Relaxed structures: Pnnm OsSb2(010) on Pna21 ZnSiN2(100)

3 cells of OsSb2(010) on 2 of ZnSiN2(100), with [100] along [010]; the film is strained by +5.0% and +3.7% in the plane and −2.0% along its normal. The learned potential PET-MAD placed the film on the substrate, for up to three pairs of terminations. DFT then relaxed up to 6 Å on each side of the interface, with the rest of the substrate held and the rest of the film rigid, and the same atoms of each slab alone.

The interface (56 N, 21 Os, 42 Sb, 28 Si and 28 Zn atoms), relaxed in r2SCAN+rVV10:
175
Lattice="0 6.2443 0 -10.0373 0 0 0 0 53.76" pbc="T T F"
N -9.549 5.348 7.015
N -4.53 5.348 7.015
N -9.266 2.506 7.325
N -4.248 2.506 7.325
Zn -7.686 5.465 7.25
Zn -2.667 5.465 7.25
Si -7.652 2.41 7.574
Si -2.633 2.41 7.574
Zn -5.02 0.754 7.843
Zn -0.002 0.754 7.843
N -6.741 3.793 7.793
N -1.723 3.793 7.793
Si -10 3.984 7.867
Si -4.982 3.984 7.867
N -7.02 0.945 8.135
N -2.002 0.945 8.135
N -9.576 4.049 9.618
N -4.557 4.049 9.618
Si -7.542 0.767 9.835
Si -2.523 0.767 9.835
Zn -7.548 3.928 9.818
Zn -2.53 3.928 9.818
N -9.261 0.621 9.9
N -4.242 0.621 9.9
Si -10.021 5.458 10.546
Si -5.003 5.458 10.546
N -6.748 5.623 10.472
N -1.73 5.623 10.472
Zn -10.026 2.342 10.597
Zn -5.007 2.342 10.597
N -7.044 2.179 10.733
N -2.026 2.179 10.733
N -9.561 5.296 12.228
N -4.543 5.296 12.228
Si -7.531 2.341 12.411
Si -2.513 2.341 12.411
Zn -7.528 5.467 12.355
Zn -2.509 5.467 12.355
N -9.267 2.505 12.5
N -4.248 2.505 12.5
N -6.757 3.739 13.082
N -1.739 3.739 13.082
Zn -5.018 0.777 13.227
Zn 0 0.777 13.227
Si -5.022 3.903 13.171
Si -0.003 3.903 13.171
N -7.052 0.948 13.354
N -2.033 0.948 13.354
N -9.561 4.071 14.842
N -4.543 4.071 14.842
Si -7.531 0.781 15.026
Si -2.513 0.781 15.026
Zn -7.528 3.899 14.969
Zn -2.509 3.899 14.969
N -9.267 0.617 15.114
N -4.248 0.617 15.114
N -6.757 5.627 15.697
N -1.739 5.627 15.697
Zn -5.018 2.345 15.842
Zn 0 2.345 15.842
Si -5.022 5.463 15.785
Si -0.003 5.463 15.785
N -7.052 2.174 15.969
N -2.033 2.174 15.969
N -9.561 5.296 17.456
N -4.543 5.296 17.456
Si -7.531 2.341 17.64
Si -2.513 2.341 17.64
Zn -7.528 5.467 17.584
Zn -2.509 5.467 17.584
N -9.267 2.505 17.729
N -4.248 2.505 17.729
N -6.757 3.739 18.311
N -1.739 3.739 18.311
Si -5.022 3.903 18.4
Si -0.003 3.903 18.4
Zn -5.018 0.777 18.456
Zn 0 0.777 18.456
N -7.052 0.948 18.583
N -2.033 0.948 18.583
N -4.526 4.057 20.049
N -9.548 4.056 20.063
Zn -7.523 3.89 20.21
Zn -2.498 3.89 20.181
Si -7.519 0.795 20.281
Si -2.502 0.797 20.264
N -9.261 0.629 20.361
N -4.246 0.626 20.36
N -6.755 5.617 20.915
N -1.72 5.619 20.88
Si -10.027 5.448 20.989
Si -5.026 5.433 20.978
Zn -10.006 2.362 21.105
Zn -5.033 2.393 21.07
N -2.019 2.204 21.218
N -7.063 2.197 21.257
N -4.523 5.224 22.622
N -9.552 5.249 22.653
Zn -2.518 5.335 22.711
Si -2.527 2.329 22.909
Zn -7.518 5.383 22.858
Si -7.471 2.35 23.005
N -4.241 2.548 22.99
N -9.229 2.522 23.079
Zn -4.958 0.783 23.209
Zn -0.054 0.795 23.507
N -2.066 0.831 23.633
N -1.741 3.709 23.618
N -6.885 0.854 23.701
N -6.747 3.742 23.717
Si -0.047 3.921 23.668
Si -4.983 3.947 23.815
Sb -2.678 0.22 25.515
Sb -6.178 0.33 25.621
Sb -9.339 6.082 25.716
Os -1.29 4.327 25.914
Os -4.415 4.598 26.062
Os -7.374 4.454 26.267
Sb -9.354 2.622 26.978
Sb -2.759 2.558 27.089
Sb -5.907 2.602 27.202
Sb -1.012 5.543 28.511
Sb -7.642 5.545 28.618
Sb -4.318 5.593 28.561
Os -9.381 1.282 29.422
Os -2.652 1.276 29.436
Os -5.962 1.273 29.472
Sb -7.672 3.211 30.365
Sb -4.326 3.211 30.365
Sb -0.98 3.211 30.365
Sb -9.344 0.091 31.844
Sb -5.998 0.091 31.844
Sb -2.652 0.091 31.844
Os -7.672 4.387 32.746
Os -4.326 4.387 32.746
Os -0.98 4.387 32.746
Sb -9.344 2.44 33.651
Sb -5.998 2.44 33.651
Sb -2.652 2.44 33.651
Sb -7.671 5.561 35.128
Sb -4.326 5.561 35.128
Sb -0.98 5.561 35.128
Os -9.345 1.264 36.032
Os -5.999 1.264 36.032
Os -2.654 1.264 36.032
Sb -7.672 3.211 36.935
Sb -4.326 3.211 36.935
Sb -0.98 3.211 36.935
Sb -9.344 0.091 38.414
Sb -5.998 0.091 38.414
Sb -2.652 0.091 38.414
Os -7.672 4.387 39.317
Os -4.326 4.387 39.317
Os -0.98 4.387 39.317
Sb -9.344 2.44 40.222
Sb -5.998 2.44 40.222
Sb -2.652 2.44 40.222
Sb -7.671 5.561 41.699
Sb -4.326 5.561 41.699
Sb -0.98 5.561 41.699
Os -9.349 1.246 42.609
Os -6.004 1.246 42.609
Os -2.658 1.246 42.609
Sb -7.674 3.185 43.451
Sb -4.329 3.185 43.451
Sb -0.983 3.185 43.451
Sb -9.347 0.087 45.066
Sb -6.001 0.087 45.066
Sb -2.655 0.087 45.066
Os -7.673 4.297 45.718
Os -4.327 4.297 45.718
Os -0.981 4.297 45.718
Sb -9.349 2.569 46.85
Sb -6.003 2.569 46.85
Sb -2.658 2.569 46.85

The strained slab of Pnnm OsSb2(010) alone (21 Os and 42 Sb atoms), relaxed in r2SCAN+rVV10:
63
Lattice="0 6.2443 0 -10.0373 0 0 0 0 35.84" pbc="T T F"
Sb -9.283 6.143 7.105
Sb -5.937 6.143 7.105
Sb -2.592 6.143 7.105
Os -7.61 4.396 8.226
Os -4.264 4.396 8.226
Os -0.919 4.396 8.226
Sb -9.284 2.362 8.906
Sb -5.938 2.362 8.906
Sb -2.592 2.362 8.906
Sb -7.61 5.533 10.468
Sb -4.264 5.533 10.468
Sb -0.919 5.533 10.468
Os -9.283 1.225 11.337
Os -5.938 1.225 11.337
Os -2.592 1.225 11.337
Sb -7.611 3.157 12.252
Sb -4.265 3.157 12.252
Sb -0.919 3.157 12.252
Sb -9.283 0.037 13.731
Sb -5.937 0.037 13.731
Sb -2.591 0.037 13.731
Os -7.611 4.333 14.633
Os -4.265 4.333 14.633
Os -0.919 4.333 14.633
Sb -9.283 2.386 15.538
Sb -5.937 2.386 15.538
Sb -2.591 2.386 15.538
Sb -7.61 5.507 17.015
Sb -4.264 5.507 17.015
Sb -0.919 5.507 17.015
Os -9.284 1.21 17.919
Os -5.938 1.21 17.919
Os -2.592 1.21 17.919
Sb -7.611 3.157 18.823
Sb -4.265 3.157 18.823
Sb -0.919 3.157 18.823
Sb -9.283 0.037 20.302
Sb -5.937 0.037 20.302
Sb -2.591 0.037 20.302
Os -7.611 4.333 21.204
Os -4.265 4.333 21.204
Os -0.919 4.333 21.204
Sb -9.283 2.386 22.109
Sb -5.937 2.386 22.109
Sb -2.591 2.386 22.109
Sb -7.61 5.507 23.586
Sb -4.264 5.507 23.586
Sb -0.919 5.507 23.586
Os -9.288 1.193 24.497
Os -5.942 1.193 24.497
Os -2.597 1.193 24.497
Sb -7.613 3.131 25.339
Sb -4.267 3.131 25.339
Sb -0.922 3.131 25.339
Sb -9.286 0.033 26.953
Sb -5.94 0.033 26.953
Sb -2.594 0.033 26.953
Os -7.611 4.243 27.605
Os -4.266 4.243 27.605
Os -0.92 4.243 27.605
Sb -9.288 2.515 28.737
Sb -5.942 2.515 28.737
Sb -2.596 2.515 28.737
